Relaxed point defects in BaPtTeO6 (P312)

Each is one defect in a periodic cell, named by the atoms that it adds and removes. Nearby atoms may have rearranged, and its site needn't be the most stable one. Unless it was free, the lattice is the bulk crystal's, which may come from another functional.

Ba in place of one O atom (Ba9O47Pt8Te8, charge -1, atomic moments summing to 0.9 μB), loosely relaxed in r2SCAN:
72
Lattice="-5.2555 -9.1028 0 -10.511 0 0 0 0 -11.6626" pbc="T T T"
Ba -13.137 -4.743 -11.575
Ba -7.88 -4.304 -11.571
Ba -5.416 -0.182 -11.51
O -6.232 -2.699 -10.426
O -7.018 -8.624 -10.1
O -12.855 -9.078 -10.031
O -9.772 -2.079 -10
O -4.227 -7.132 -9.907
O -9.9 -4.758 -9.903
O -9.45 -7.57 -9.832
O -12.142 -6.443 -9.788
O -6.986 -5.953 -9.749
O -4.298 -4.314 -9.656
O -4.03 -1.556 -9.719
O -12.19 -3.205 -9.609
Pt -8.061 -1.682 -8.97
Te -7.806 -7.465 -8.84
Te -5.226 -2.804 -8.843
Pt -10.473 -6.281 -8.714
Pt -5.207 -5.798 -8.726
Te -10.509 -3.391 -8.713
Te -13.134 -7.603 -8.621
Pt -2.444 -1.677 -8.554
Ba -10.41 -0.093 -8.522
O -6.35 -1.52 -7.938
O -6.032 -4.239 -7.778
O -8.829 -3.173 -7.832
O -3.512 -5.975 -7.677
O -8.099 -8.987 -7.624
O -11.417 -7.599 -7.602
O -6.276 -7.105 -7.588
O -8.82 -6.372 -7.621
O -11.108 -4.788 -7.547
O -11.335 -2.147 -7.381
O -4.026 -2.562 -7.311
Ba -5.014 -0.192 -5.988
Ba -7.837 -4.642 -5.89
Ba -2.643 -4.341 -5.91
Ba -5.558 -9.006 -5.433
O -12.377 -9.038 -4.094
O -14.685 -7.439 -4.055
O -9.541 -7.395 -3.97
O -6.966 -6.389 -4.014
O -12.192 -6.178 -4.021
O -4.583 -4.573 -3.995
O -9.838 -4.419 -3.994
O -6.849 -2.953 -4.028
O -1.625 -2.809 -3.963
O -4.335 -1.799 -3.95
O -9.583 -1.668 -4.032
O -7.422 -9.074 -3.931
Te -13.053 -7.567 -2.998
Pt -7.836 -1.514 -3.005
Pt -5.265 -6.143 -2.933
Pt -10.516 -5.985 -2.909
Te -5.271 -3.124 -2.897
Te -10.52 -2.97 -2.902
Te -7.99 -7.573 -2.827
Pt -2.702 -1.535 -2.817
O -13.725 -9.045 -1.949
O -6.309 -7.507 -1.854
O -14.074 -6.347 -1.858
O -8.901 -2.79 -1.857
O -6.203 -1.773 -1.869
O -11.506 -7.394 -1.849
O -8.824 -6.176 -1.803
O -5.968 -4.601 -1.839
O -11.185 -4.421 -1.812
O -3.68 -2.969 -1.774
O -11.447 -1.646 -1.811
O -8.664 -9.044 -1.75
Ba -15.529 -9.001 -0.17

Ba in place of one Pt atom (Ba9O48Pt7Te8, charge -2), loosely relaxed in r2SCAN:
72
Lattice="-5.2555 -9.1028 0 -10.511 0 0 0 0 -11.6626" pbc="T T T"
Ba -10.514 -9.097 -11.594
Ba -12.795 -4.529 -11.629
Ba -8.077 -4.275 -11.628
Ba -10.655 -0.312 -11.626
O -14.473 -8.162 -9.989
O -7.709 -6.135 -9.978
O -10.215 -4.585 -9.958
O -4.103 -3.914 -10.01
O -1.485 -2.517 -9.969
O -9.313 -2.005 -9.962
O -7.203 -8.695 -9.727
O -12.508 -6.446 -9.731
O -6.561 -3.058 -9.738
Ba -5.256 -6.076 -9.556
O -9.885 -7.586 -9.532
O -4.246 -1.307 -9.549
O -6.878 -0.221 -9.531
Te -10.508 -3.033 -8.812
Pt -10.83 -6.057 -8.678
Te -4.916 -2.921 -8.653
Pt -7.732 -1.803 -8.681
Pt -2.452 -1.25 -8.69
Te -13.203 -7.94 -8.638
Te -8.155 -7.352 -8.633
O -11.461 -4.346 -7.765
O -8.897 -3.203 -7.764
O -11.169 -1.55 -7.771
O -3.323 -2.643 -7.576
O -8.47 -8.944 -7.5
O -11.679 -7.417 -7.491
O -14.3 -6.916 -7.509
O -6.725 -6.927 -7.495
O -9.198 -6.126 -7.545
O -5.256 -4.376 -7.516
O -6.123 -1.856 -7.501
O -8.486 -0.353 -7.547
Ba -5.373 -8.737 -6.044
Ba -2.888 -4.841 -6.047
Ba -7.499 -4.633 -6.048
Ba -5.255 0 -5.843
O -9.765 -4.529 -4.129
O -12.171 -2.926 -4.134
O -9.579 -1.645 -4.135
O -7.199 -9.086 -3.996
O -12.415 -8.982 -3.952
O -9.454 -7.508 -3.954
O -14.707 -7.377 -3.983
O -6.917 -6.332 -3.985
O -12.177 -6.243 -3.998
O -4.65 -4.5 -3.986
O -6.894 -2.871 -3.998
O -4.399 -1.717 -3.961
Te -10.505 -3.031 -3.137
Pt -10.449 -6.062 -2.959
Pt -2.653 -1.573 -2.962
Pt -7.916 -1.465 -2.959
Te -7.848 -7.632 -2.878
Te -13.114 -7.529 -2.878
Pt -5.257 -6.068 -2.867
Te -5.311 -3.042 -2.879
O -11.117 -4.462 -1.966
O -8.964 -2.841 -1.961
O -11.443 -1.786 -1.971
O -13.829 -9.008 -1.83
O -6.237 -7.484 -1.787
O -11.506 -7.352 -1.784
O -8.768 -6.271 -1.831
O -14.049 -6.206 -1.792
O -5.992 -4.51 -1.791
O -3.671 -2.925 -1.834
O -6.262 -1.731 -1.79
O -3.249 -0.011 -1.79

Te in place of one O atom (Ba8O47Pt8Te9, charge +2), loosely relaxed in r2SCAN:
72
Lattice="-5.2555 -9.1028 0 -10.511 0 0 0 0 -11.6626" pbc="T T T"
Ba -5.426 -0.069 -11.638
O -6.641 -2.699 -10.015
O -9.375 -7.507 -9.862
O -12.061 -6.293 -9.907
O -6.863 -6.271 -9.914
O -9.815 -4.558 -9.94
O -4.525 -4.446 -9.923
O -12.053 -2.907 -9.859
O -7.044 -9.074 -9.816
O -14.674 -7.397 -9.837
O -9.485 -1.789 -9.832
O -4.172 -1.636 -9.829
O -12.513 -9.051 -9.716
Te -7.749 -7.588 -8.81
Te -13.052 -7.452 -8.777
Pt -10.377 -6.124 -8.8
Pt -5.186 -5.984 -8.826
Te -10.455 -3.137 -8.792
Te -5.15 -2.974 -8.822
Pt -7.867 -1.6 -8.701
Pt -2.494 -1.523 -8.748
O -14.012 -6.073 -7.766
O -5.911 -4.431 -7.791
O -8.797 -3.118 -7.784
O -11.434 -7.37 -7.658
O -6.144 -7.355 -7.715
O -8.708 -6.309 -7.708
O -11.102 -4.59 -7.706
O -3.564 -2.87 -7.695
O -11.309 -1.806 -7.663
O -6.101 -1.738 -7.673
O -8.334 -9.039 -7.623
Te -8.37 -0.189 -6.745
Ba -10.251 -9.085 -5.788
Ba -7.826 -4.621 -5.826
Ba -13.098 -4.502 -5.824
Ba -0.789 -0.004 -5.724
O -14.786 -7.51 -4.085
O -12.236 -6.284 -4.059
O -4.701 -4.568 -4.08
O -12.41 -9.081 -4.009
O -7.063 -6.393 -3.987
O -9.933 -4.435 -4.031
O -6.945 -2.899 -4.031
O -1.71 -2.759 -4.011
O -4.416 -1.764 -3.956
O -9.66 -1.628 -4.03
O -9.586 -7.396 -3.909
O -7.489 -9.051 -3.841
Te -13.185 -7.589 -2.973
Pt -5.338 -6.152 -2.977
Pt -7.929 -1.512 -2.959
Pt -10.604 -5.996 -2.918
Te -5.345 -3.119 -2.94
Te -10.592 -2.95 -2.946
Te -8.033 -7.559 -2.756
Pt -2.776 -1.533 -2.806
O -13.808 -9.047 -1.865
O -3.63 -6.285 -1.915
O -6.009 -4.609 -1.896
O -11.27 -4.42 -1.886
O -8.987 -2.818 -1.858
O -11.605 -7.374 -1.847
O -6.359 -7.446 -1.79
O -8.942 -6.181 -1.761
O -3.76 -2.984 -1.819
O -6.292 -1.831 -1.826
O -1.03 -1.695 -1.799
O -8.682 -9.049 -1.679
Ba -13.107 -4.601 -0.051
Ba -7.828 -4.437 -0.011
Ba -10.455 -0.014 -0.025

Te in place of one O atom (Ba8O47Pt8Te9, charge +4), loosely relaxed in r2SCAN:
72
Lattice="-5.2555 -9.1028 0 -10.511 0 0 0 0 -11.6626" pbc="T T T"
O -12.367 -9.043 -9.915
O -9.435 -7.407 -9.889
O -9.835 -4.456 -9.862
O -4.6 -4.508 -9.874
O -6.845 -2.806 -9.936
O -4.269 -1.697 -9.874
O -12.168 -6.316 -9.8
O -6.952 -6.234 -9.788
O -9.747 -1.458 -9.762
O -4.474 -7.658 -9.748
O -12.159 -2.959 -9.718
O -6.84 -9.098 -9.628
Te -5.275 -2.994 -8.834
Pt -7.886 -1.426 -8.791
Te -12.904 -7.661 -8.658
Te -7.941 -7.475 -8.716
Pt -10.454 -6.053 -8.749
Pt -5.233 -6.019 -8.748
Te -10.551 -3.153 -8.691
Pt -2.651 -1.534 -8.726
Te -15.642 -9.088 -8.523
O -8.554 -8.998 -7.729
O -14.037 -6.281 -7.719
O -5.888 -4.469 -7.72
O -8.954 -2.775 -7.699
O -3.712 -2.814 -7.685
O -6.234 -1.693 -7.742
O -11.312 -7.451 -7.617
O -6.236 -7.433 -7.638
O -8.781 -6.18 -7.635
O -11.152 -4.563 -7.583
O -11.486 -1.701 -7.616
Ba -7.858 -4.464 -5.738
Ba -2.692 -4.538 -5.74
Ba -5.171 -0.113 -5.713
Ba -0.079 -0.039 -5.345
O -6.97 -6.315 -4.052
O -7.377 -9.06 -4.044
O -12.46 -9.043 -4.034
O -14.71 -7.391 -4.028
O -9.555 -7.434 -4.002
O -12.216 -6.242 -4.007
O -9.831 -4.522 -4.011
O -4.588 -4.526 -3.987
O -12.068 -2.853 -4.044
O -6.808 -2.884 -3.996
O -9.489 -1.808 -4.034
O -4.293 -1.793 -3.991
Te -13.116 -7.571 -2.936
Te -7.956 -7.574 -2.935
Pt -10.534 -6.056 -2.921
Pt -5.28 -6.082 -2.935
Te -10.48 -3.064 -2.929
Te -5.233 -3.071 -2.886
Pt -7.832 -1.531 -2.928
Pt -2.63 -1.546 -2.916
O -13.75 -9.06 -1.869
O -6.343 -7.423 -1.882
O -11.422 -1.733 -1.88
O -8.526 -9.065 -1.818
O -11.553 -7.393 -1.821
O -14.121 -6.329 -1.815
O -8.856 -6.278 -1.832
O -11.165 -4.487 -1.829
O -5.919 -4.534 -1.821
O -8.893 -2.86 -1.822
O -3.624 -2.909 -1.808
O -6.166 -1.751 -1.82
Ba -5.238 -9.064 -0.381
Ba -13.109 -4.598 -0.094
Ba -7.868 -4.569 -0.113
Ba -5.252 -0.008 -0.144

Te in place of one O atom (Ba8O47Pt8Te9, charge -2), loosely relaxed in r2SCAN:
72
Lattice="-5.2555 -9.1028 0 -10.511 0 0 0 0 -11.6626" pbc="T T T"
Ba -15.656 -9.057 -11.601
Ba -12.974 -4.762 -11.6
Ba -7.896 -4.403 -11.587
Ba -5.511 -0.038 -11.558
O -6.436 -2.639 -10.383
O -10.095 -4.626 -10.103
O -6.962 -6.258 -10
O -4.446 -4.406 -10.007
O -4.236 -7.257 -9.94
O -12.127 -2.877 -9.879
O -9.584 -1.838 -9.911
O -4.054 -1.554 -9.949
O -12.643 -9.084 -9.791
O -7.008 -8.987 -9.793
O -9.45 -7.565 -9.825
O -12.213 -6.452 -9.755
Te -5.127 -2.884 -9.028
Pt -5.241 -5.874 -8.906
Te -10.5 -3.182 -8.871
Te -7.801 -7.521 -8.817
Pt -10.508 -6.176 -8.776
Pt -7.887 -1.668 -8.825
Pt -2.467 -1.465 -8.758
Te -13.272 -7.616 -8.558
O -8.751 -3.375 -8.102
O -6.043 -1.598 -7.975
O -5.968 -4.26 -7.94
O -3.619 -5.836 -7.788
O -3.598 -2.799 -7.771
O -6.214 -7.193 -7.737
O -8.761 -6.258 -7.728
O -11.194 -4.588 -7.741
O -11.29 -1.842 -7.664
O -8.296 -8.985 -7.603
O -11.426 -7.411 -7.54
Te -8.298 -1.099 -6.323
Ba -7.783 -4.537 -5.913
Ba -2.601 -4.467 -5.899
Ba -5.127 -0.033 -5.892
Ba -5.816 -8.892 -5.845
O -14.751 -7.516 -4.004
O -7.013 -6.398 -4.014
O -12.24 -6.227 -4.006
O -4.666 -4.572 -4.018
O -9.875 -4.383 -4.014
O -1.675 -2.812 -3.958
O -12.341 -9.055 -3.852
O -7.411 -9.093 -3.896
O -9.57 -7.414 -3.944
O -6.953 -2.963 -3.872
O -4.407 -1.801 -3.936
O -9.662 -1.523 -3.83
Te -13.134 -7.565 -2.913
Pt -5.315 -6.16 -2.927
Pt -10.546 -5.979 -2.917
Te -5.315 -3.136 -2.855
Te -10.564 -2.935 -2.883
Te -8.001 -7.597 -2.817
Pt -7.892 -1.502 -2.819
Pt -2.752 -1.547 -2.803
O -6.35 -7.501 -1.806
O -11.568 -7.297 -1.778
O -14.131 -6.283 -1.848
O -8.855 -6.188 -1.806
O -5.999 -4.622 -1.821
O -11.219 -4.425 -1.847
O -3.704 -3.015 -1.779
O -8.984 -2.827 -1.76
O -6.21 -1.816 -1.753
O -13.742 -9.004 -1.748
O -8.702 -9.046 -1.724
O -1.036 -1.697 -1.741

Te in place of one O atom (Ba8O47Pt8Te9, charge +1, atomic moments summing to 0.7 μB), loosely relaxed in r2SCAN:
72
Lattice="-5.2555 -9.1028 0 -10.511 0 0 0 0 -11.6626" pbc="T T T"
Ba -5.429 -0.062 -11.642
O -9.824 -4.554 -9.954
O -6.62 -2.715 -10.047
O -9.384 -7.515 -9.857
O -12.075 -6.311 -9.908
O -6.872 -6.264 -9.906
O -4.489 -4.457 -9.913
O -12.05 -2.896 -9.864
O -7.042 -9.059 -9.811
O -14.68 -7.424 -9.815
O -9.482 -1.796 -9.85
O -4.159 -1.637 -9.841
O -12.507 -9.05 -9.717
Te -7.762 -7.58 -8.805
Te -13.055 -7.464 -8.754
Pt -10.39 -6.115 -8.801
Pt -5.187 -5.994 -8.819
Te -10.447 -3.13 -8.804
Te -5.138 -2.98 -8.841
Pt -7.841 -1.614 -8.725
Pt -2.488 -1.515 -8.747
O -13.99 -6.06 -7.77
O -5.906 -4.427 -7.799
O -8.783 -3.135 -7.805
O -11.424 -7.395 -7.661
O -6.164 -7.353 -7.702
O -8.719 -6.299 -7.704
O -11.115 -4.575 -7.717
O -3.563 -2.862 -7.694
O -11.292 -1.796 -7.665
O -6.083 -1.736 -7.694
O -8.34 -9.036 -7.614
Te -8.371 -0.21 -6.747
Ba -10.287 -9.09 -5.789
Ba -7.822 -4.615 -5.825
Ba -13.091 -4.504 -5.821
Ba -6.041 -9.083 -5.727
O -14.796 -7.525 -4.062
O -4.698 -4.566 -4.077
O -12.41 -9.062 -3.997
O -7.065 -6.396 -3.991
O -12.252 -6.271 -4.048
O -9.936 -4.431 -4.047
O -6.943 -2.902 -4.031
O -1.71 -2.759 -4.014
O -4.418 -1.763 -3.955
O -9.668 -1.616 -4.029
O -9.591 -7.42 -3.901
O -7.487 -9.052 -3.839
Te -13.181 -7.588 -2.964
Pt -5.337 -6.151 -2.97
Te -10.588 -2.951 -2.953
Pt -7.933 -1.511 -2.953
Pt -10.601 -5.997 -2.919
Te -5.35 -3.119 -2.936
Te -8.033 -7.559 -2.754
Pt -2.778 -1.535 -2.802
O -13.808 -9.046 -1.85
O -3.634 -6.284 -1.903
O -6.026 -4.602 -1.898
O -11.281 -4.412 -1.898
O -8.994 -2.827 -1.858
O -11.611 -7.362 -1.827
O -6.361 -7.45 -1.785
O -8.933 -6.177 -1.764
O -3.766 -2.993 -1.817
O -6.285 -1.823 -1.827
O -1.029 -1.696 -1.799
O -8.678 -9.048 -1.67
Ba -13.092 -4.598 -0.059
Ba -7.837 -4.434 -0.014
Ba -10.457 -0.022 -0.024

Te in place of one O atom (Ba8O47Pt8Te9, charge +3, atomic moments summing to 0.9 μB), loosely relaxed in r2SCAN:
72
Lattice="-5.2555 -9.1028 0 -10.511 0 0 0 0 -11.6626" pbc="T T T"
O -6.699 -2.773 -10.095
O -9.924 -4.463 -9.955
O -9.37 -7.444 -9.876
O -4.536 -4.466 -9.879
O -12.443 -9.041 -9.793
O -12.127 -6.378 -9.753
O -6.909 -6.258 -9.834
O -4.234 -1.609 -9.839
O -9.805 -1.511 -9.803
O -4.459 -7.652 -9.75
O -1.712 -2.959 -9.717
O -6.819 -9.09 -9.615
Te -5.26 -2.95 -8.872
Pt -10.398 -6.075 -8.765
Pt -5.208 -5.975 -8.768
Pt -7.957 -1.525 -8.826
Te -7.859 -7.479 -8.715
Te -10.605 -3.192 -8.724
Pt -2.624 -1.501 -8.692
Te -15.525 -9.097 -8.547
Te -12.879 -7.622 -8.484
O -14.007 -6.066 -7.751
O -5.894 -4.425 -7.77
O -8.972 -2.926 -7.783
O -6.294 -1.73 -7.757
O -8.47 -8.966 -7.663
O -8.705 -6.154 -7.673
O -3.733 -2.753 -7.661
O -11.193 -7.425 -7.565
O -6.176 -7.379 -7.633
O -11.17 -4.612 -7.617
O -11.45 -1.76 -7.596
Ba -7.844 -4.468 -5.772
Ba -2.693 -4.476 -5.763
Ba -5.167 -0.172 -5.753
Ba -0.16 -0.047 -5.375
O -7.405 -9.069 -4.009
O -12.457 -9.042 -4.046
O -14.743 -7.424 -4.031
O -9.589 -7.447 -4.002
O -7.008 -6.332 -4.047
O -12.248 -6.234 -4.021
O -9.84 -4.505 -4.016
O -4.601 -4.547 -3.987
O -6.803 -2.89 -4
O -12.069 -2.827 -4.027
O -9.497 -1.781 -4.03
O -4.29 -1.811 -3.973
Te -13.135 -7.575 -2.955
Te -8.001 -7.581 -2.917
Pt -5.31 -6.102 -2.94
Pt -10.56 -6.046 -2.936
Te -5.234 -3.091 -2.874
Te -10.478 -3.047 -2.922
Pt -2.644 -1.552 -2.878
Pt -7.827 -1.531 -2.934
O -13.752 -9.065 -1.875
O -6.382 -7.427 -1.873
O -11.418 -1.724 -1.856
O -8.583 -9.067 -1.794
O -11.575 -7.385 -1.834
O -14.143 -6.341 -1.826
O -8.888 -6.262 -1.836
O -5.944 -4.552 -1.826
O -11.177 -4.475 -1.839
O -8.884 -2.862 -1.825
O -3.625 -2.949 -1.794
O -6.161 -1.757 -1.822
Ba -5.24 -9.023 -0.36
Ba -13.076 -4.667 -0.051
Ba -7.867 -4.571 -0.073
Ba -5.362 -0.008 -0.058

Te in place of one O atom (Ba8O47Pt8Te9, charge -1, atomic moments summing to 0.7 μB), loosely relaxed in r2SCAN:
72
Lattice="-5.2555 -9.1028 0 -10.511 0 0 0 0 -11.6626" pbc="T T T"
Ba -13.004 -4.677 -11.656
Ba -7.878 -4.416 -11.632
Ba -5.465 -0.067 -11.599
Ba -10.432 -0.002 -11.629
O -6.491 -2.721 -10.245
O -6.903 -6.257 -9.971
O -9.959 -4.55 -10.032
O -4.421 -4.463 -9.95
O -9.424 -7.513 -9.865
O -14.712 -7.373 -9.872
O -12.086 -2.867 -9.873
O -9.537 -1.801 -9.869
O -4.097 -1.612 -9.913
O -12.534 -9.093 -9.764
O -7.046 -9.012 -9.817
O -12.152 -6.381 -9.828
Pt -5.199 -5.959 -8.868
Te -5.119 -2.957 -8.95
Te -7.793 -7.534 -8.83
Pt -10.453 -6.119 -8.804
Te -10.473 -3.126 -8.823
Pt -7.844 -1.652 -8.775
Pt -2.485 -1.482 -8.758
Te -13.134 -7.574 -8.643
O -5.921 -4.369 -7.877
O -8.799 -3.218 -7.886
O -3.552 -5.998 -7.758
O -6.039 -1.712 -7.836
O -6.209 -7.27 -7.732
O -8.732 -6.244 -7.741
O -11.172 -4.567 -7.738
O -3.562 -2.846 -7.745
O -11.31 -1.806 -7.652
O -8.346 -8.991 -7.632
O -11.383 -7.387 -7.613
Te -8.267 -0.452 -6.541
Ba -13.104 -4.507 -5.868
Ba -7.779 -4.549 -5.881
Ba -5.071 -0.028 -5.854
Ba -6.019 -8.961 -5.804
O -4.696 -4.569 -4.05
O -14.787 -7.521 -4.014
O -7.052 -6.409 -4.005
O -12.26 -6.241 -4.004
O -9.905 -4.424 -4.038
O -6.943 -2.907 -3.978
O -1.702 -2.805 -3.979
O -9.666 -1.59 -3.96
O -12.371 -9.039 -3.894
O -9.59 -7.443 -3.907
O -4.407 -1.784 -3.935
O -7.442 -9.092 -3.836
Te -13.17 -7.573 -2.918
Pt -5.34 -6.154 -2.943
Pt -10.575 -5.998 -2.911
Te -5.341 -3.126 -2.898
Te -10.574 -2.952 -2.931
Pt -7.918 -1.501 -2.894
Te -8.021 -7.59 -2.776
Pt -2.764 -1.557 -2.786
O -3.647 -6.279 -1.857
O -6.047 -4.601 -1.873
O -11.239 -4.423 -1.872
O -13.789 -9.032 -1.789
O -6.362 -7.473 -1.784
O -11.604 -7.319 -1.777
O -8.894 -6.194 -1.779
O -3.748 -3.023 -1.791
O -8.986 -2.838 -1.827
O -6.256 -1.816 -1.793
O -1.023 -1.71 -1.769
O -8.686 -9.059 -1.679

Te in place of one Ba atom (Ba7O48Pt8Te9, charge +2), loosely relaxed in r2SCAN:
72
Lattice="-5.2555 -9.1028 0 -10.511 0 0 0 0 -11.6626" pbc="T T T"
Te -5.515 -8.718 -11.447
O -4.606 -7.497 -10.257
O -7.097 -8.941 -10.161
O -4.259 -1.746 -9.962
O -12.486 -9.062 -9.863
O -9.524 -7.402 -9.899
O -12.234 -6.332 -9.89
O -7.058 -6.158 -9.906
O -4.607 -4.481 -9.941
O -12.064 -2.907 -9.873
O -9.562 -1.701 -9.87
O -9.861 -4.514 -9.847
O -6.845 -2.872 -9.85
Pt -5.335 -6.051 -8.928
Pt -2.551 -1.505 -8.902
Te -7.943 -7.493 -8.823
Pt -10.543 -6.044 -8.763
Te -10.48 -3.026 -8.764
Te -5.206 -3.006 -8.832
Pt -7.876 -1.526 -8.779
Te -13.061 -7.628 -8.739
O -8.533 -9.025 -7.855
O -14.133 -6.313 -7.877
O -13.891 -9.051 -7.752
O -6.3 -7.436 -7.822
O -3.556 -2.777 -7.766
O -8.846 -6.229 -7.689
O -11.194 -4.48 -7.669
O -5.77 -4.53 -7.705
O -8.866 -2.903 -7.69
O -11.417 -1.666 -7.743
O -6.143 -1.725 -7.712
O -11.54 -7.435 -7.631
Ba -5.271 -9.086 -5.785
Ba -7.837 -4.598 -5.767
Ba -2.661 -4.566 -5.805
Ba -5.2 -0.058 -5.795
O -12.425 -9.062 -3.97
O -12.181 -6.283 -3.986
O -9.835 -4.483 -4.004
O -12.118 -2.876 -4.001
O -6.874 -2.935 -3.957
O -4.318 -1.846 -4.009
O -9.569 -1.693 -3.991
O -14.742 -7.473 -3.865
O -9.45 -7.48 -3.945
O -4.684 -4.671 -3.922
O -7.137 -9.051 -3.838
O -6.915 -6.341 -3.708
Te -13.087 -7.616 -2.863
Pt -10.49 -6.058 -2.901
Te -5.275 -3.1 -2.867
Te -10.507 -3.009 -2.911
Pt -2.63 -1.562 -2.875
Pt -7.88 -1.522 -2.888
Te -7.941 -7.652 -2.78
Pt -5.186 -6.14 -2.682
O -13.766 -9.06 -1.752
O -11.475 -7.427 -1.815
O -11.15 -4.496 -1.835
O -8.909 -2.878 -1.846
O -3.641 -2.947 -1.846
O -6.191 -1.777 -1.799
O -11.458 -1.718 -1.789
O -13.955 -6.28 -1.746
O -8.837 -6.344 -1.703
O -5.854 -4.526 -1.678
O -3.304 -0.033 -1.73
O -6.19 -7.501 -1.275
Ba -13.076 -4.499 -0.031
Ba -7.949 -4.428 -0.045
Ba -5.339 -0.016 -0.035

Te in place of one Ba atom (Ba7O48Pt8Te9, charge +1, atomic moments summing to 0.7 μB), loosely relaxed in r2SCAN:
72
Lattice="-5.2555 -9.1028 0 -10.511 0 0 0 0 -11.6626" pbc="T T T"
Te -5.467 -8.777 -11.198
O -7.034 -9.077 -9.959
O -4.412 -7.58 -9.96
O -9.483 -7.462 -9.865
O -12.232 -6.349 -9.878
O -7.002 -6.238 -9.857
O -9.849 -4.544 -9.854
O -4.574 -4.529 -9.878
O -4.256 -1.763 -9.909
O -12.443 -9.1 -9.835
O -12.079 -2.934 -9.848
O -6.832 -2.906 -9.848
O -9.56 -1.717 -9.849
Pt -10.54 -6.086 -8.768
Pt -5.296 -6.08 -8.823
Te -10.48 -3.069 -8.758
Te -5.212 -3.039 -8.798
Pt -7.862 -1.557 -8.763
Pt -2.556 -1.556 -8.821
Te -13.092 -7.659 -8.742
Te -7.925 -7.527 -8.744
O -8.514 -9.061 -7.773
O -14.097 -6.329 -7.785
O -13.842 -9.098 -7.699
O -6.292 -7.446 -7.724
O -8.854 -6.254 -7.659
O -11.192 -4.528 -7.68
O -5.827 -4.539 -7.681
O -8.869 -2.937 -7.691
O -3.595 -2.839 -7.708
O -6.154 -1.755 -7.686
O -11.408 -1.736 -7.692
O -11.539 -7.457 -7.647
Ba -5.273 -9.095 -5.768
Ba -13.141 -4.571 -5.785
Ba -7.86 -4.547 -5.761
Ba -5.222 -0.023 -5.773
O -7.23 -9.061 -3.982
O -12.451 -9.034 -3.968
O -14.719 -7.425 -3.989
O -9.471 -7.42 -3.988
O -12.197 -6.264 -3.977
O -6.929 -6.307 -3.986
O -9.851 -4.456 -3.993
O -4.623 -4.513 -4.008
O -12.126 -2.87 -3.978
O -6.876 -2.854 -3.994
O -9.587 -1.681 -3.977
O -4.324 -1.746 -3.996
Te -13.132 -7.579 -2.872
Te -7.875 -7.595 -2.882
Pt -5.246 -6.085 -2.891
Pt -10.495 -6.044 -2.907
Te -10.522 -2.99 -2.881
Te -5.274 -3.044 -2.909
Pt -7.896 -1.49 -2.885
Pt -2.639 -1.515 -2.884
O -8.564 -9.051 -1.801
O -13.808 -9.026 -1.766
O -6.247 -7.462 -1.788
O -11.517 -7.395 -1.805
O -8.798 -6.263 -1.816
O -14.065 -6.247 -1.812
O -11.15 -4.482 -1.807
O -5.928 -4.512 -1.819
O -8.907 -2.861 -1.829
O -3.675 -2.882 -1.817
O -11.468 -1.683 -1.777
O -6.205 -1.743 -1.809
Ba -13.107 -4.52 -0.061
Ba -7.914 -4.483 -0.065
Ba -5.298 -0.022 -0.066

Te in place of one Pt atom (Ba8O48Pt7Te9, charge +2), loosely relaxed in r2SCAN:
72
Lattice="-5.2555 -9.1028 0 -10.511 0 0 0 0 -11.6626" pbc="T T T"
O -12.478 -9.06 -9.86
O -9.484 -7.422 -9.86
O -4.232 -7.297 -9.861
O -6.827 -6.339 -9.857
O -4.706 -4.571 -9.857
O -4.311 -1.727 -9.854
O -7.148 -9.041 -9.77
O -12.244 -6.229 -9.774
O -9.843 -4.506 -9.835
O -12.118 -2.881 -9.838
O -6.881 -2.947 -9.769
O -9.568 -1.727 -9.834
Te -5.252 -6.072 -8.75
Te -13.088 -7.618 -8.75
Te -7.932 -7.615 -8.749
Pt -10.512 -6.055 -8.75
Te -10.514 -3.038 -8.75
Te -5.256 -2.977 -8.747
Pt -7.891 -1.525 -8.748
Pt -2.608 -1.527 -8.749
O -13.872 -9.041 -7.725
O -8.775 -6.223 -7.728
O -11.181 -4.506 -7.663
O -8.907 -2.877 -7.664
O -3.628 -2.94 -7.727
O -11.446 -1.721 -7.662
O -8.54 -9.057 -7.638
O -11.534 -7.425 -7.64
O -6.274 -7.295 -7.64
O -3.679 -6.345 -7.641
O -5.801 -4.574 -7.638
O -6.2 -1.731 -7.633
Ba -13.105 -4.536 -5.762
Ba -7.913 -4.531 -5.763
Ba -10.514 -0.039 -5.761
Ba -5.253 0 -5.751
O -12.48 -9.051 -4.005
O -7.224 -9.054 -4.01
O -14.743 -7.429 -4.008
O -9.48 -7.424 -4.005
O -12.197 -6.285 -4.011
O -6.944 -6.279 -4.009
O -9.852 -4.502 -4.007
O -4.59 -4.504 -4.006
O -12.109 -2.872 -4.009
O -6.854 -2.874 -4.01
O -9.567 -1.736 -4.009
O -4.315 -1.737 -4.007
Te -13.144 -7.584 -2.918
Te -7.877 -7.585 -2.917
Pt -10.511 -6.071 -2.917
Pt -5.257 -6.07 -2.917
Te -10.511 -3.036 -2.919
Te -5.257 -3.041 -2.917
Pt -7.88 -1.516 -2.917
Pt -2.63 -1.518 -2.918
O -13.796 -9.051 -1.823
O -8.539 -9.052 -1.828
O -11.543 -7.42 -1.828
O -6.28 -7.428 -1.825
O -14.077 -6.275 -1.829
O -8.822 -6.283 -1.826
O -11.165 -4.501 -1.826
O -5.921 -4.503 -1.826
O -8.915 -2.867 -1.827
O -3.658 -2.872 -1.823
O -11.452 -1.734 -1.829
O -6.195 -1.732 -1.829
Ba -13.106 -4.532 -0.073
Ba -7.917 -4.535 -0.073
Ba -10.508 -0.04 -0.072
Ba -5.254 0.001 -0.082
